Relaxed structures: ZnSe/Hg0.375Zn0.625S on GaAs(001)

Each layer is strained to the substrate's lattice, and an alloy is one quasirandom cell.

A superlattice of the two layers (Hg9S24Se24Zn39), relaxed in r2SCAN:
96
Lattice="7.9917 0 0 0 7.9917 0 0 0 33.309" pbc="T T T"
Zn 0.001 4.039 0.67
Zn 3.997 4.031 0.723
Zn 0.001 7.914 0.665
Zn 3.997 7.908 0.677
Se 1.987 4.013 2.105
Se 6.007 4.013 2.105
Se 1.995 7.944 2.09
Se 5.999 7.944 2.09
Zn 1.996 1.978 3.47
Zn 6 1.978 3.47
Zn 1.995 5.983 3.541
Zn 6.001 5.983 3.541
Se 0.002 1.989 4.899
Se 3.998 1.991 4.893
Se 0.002 5.987 4.947
Se 3.998 5.987 4.94
Zn 0.002 0.008 6.33
Zn 3.998 0.007 6.328
Zn 0.003 3.975 6.333
Zn 3.999 3.977 6.331
Se 1.998 0.002 7.74
Se 5.998 0.002 7.74
Se 2 3.994 7.746
Se 5.998 3.994 7.746
Zn 1.993 1.995 9.151
Zn 6.003 1.995 9.151
Zn 1.993 5.999 9.156
Zn 6.003 5.999 9.156
Se 3.998 1.992 10.546
Se 0.002 2.001 10.566
Se 0.002 6.002 10.583
Se 3.998 6.011 10.562
Zn 3.997 3.992 11.934
Zn 0.001 0.018 11.99
Zn 3.997 0.018 11.982
Zn 0.001 3.992 11.984
Se 2.003 0.033 13.399
Se 5.991 0.033 13.399
Se 2.021 3.984 13.364
Se 5.973 3.984 13.363
Zn 2.023 5.991 14.745
Zn 5.968 5.991 14.745
Zn 2.025 2.024 14.831
Zn 5.967 2.024 14.831
Se 0 5.909 16.083
Se 0 2.119 16.201
Se 3.996 6.018 16.176
Se 3.996 2.001 16.297
Zn 3.994 4.063 17.63
Zn 7.99 4.072 17.661
Zn 3.995 7.949 17.67
Hg 7.991 7.964 17.717
S 2.004 4.154 18.898
S 5.985 4.154 18.898
S 2.151 7.871 19.082
S 5.839 7.871 19.082
Hg 2.049 2.083 20.355
Hg 5.939 2.083 20.355
Zn 2.032 5.956 20.404
Zn 5.957 5.956 20.404
S 7.99 5.966 21.604
S 3.994 5.821 21.75
S 7.99 1.987 21.829
S 3.994 2.116 21.99
Hg 3.994 7.886 23.229
Zn 3.993 4.027 23.28
Hg 7.99 4.034 23.326
Hg 7.99 7.894 23.274
S 2.14 4.015 24.701
S 5.847 4.015 24.701
S 2.004 0.002 24.843
S 5.984 0.002 24.843
Zn 2.044 2.044 26.015
Zn 5.943 2.044 26.015
Zn 2.039 5.966 26.004
Zn 5.949 5.966 26.004
S 7.99 5.848 27.149
S 7.99 2.155 27.21
S 3.994 5.992 27.306
S 3.994 2.004 27.374
Hg 7.99 7.979 28.544
Zn 3.993 4.031 28.605
Zn 7.989 4.037 28.598
Zn 3.994 7.958 28.604
S 1.991 4.125 29.863
S 5.996 4.125 29.863
S 2.112 7.866 29.969
S 5.876 7.866 29.969
Hg 2.015 2.038 31.303
Hg 5.976 2.038 31.302
Zn 2.019 5.967 31.323
Zn 5.972 5.967 31.323
S 3.996 5.949 32.645
S 0 5.975 32.601
S 0 1.985 32.847
S 3.996 1.991 32.89
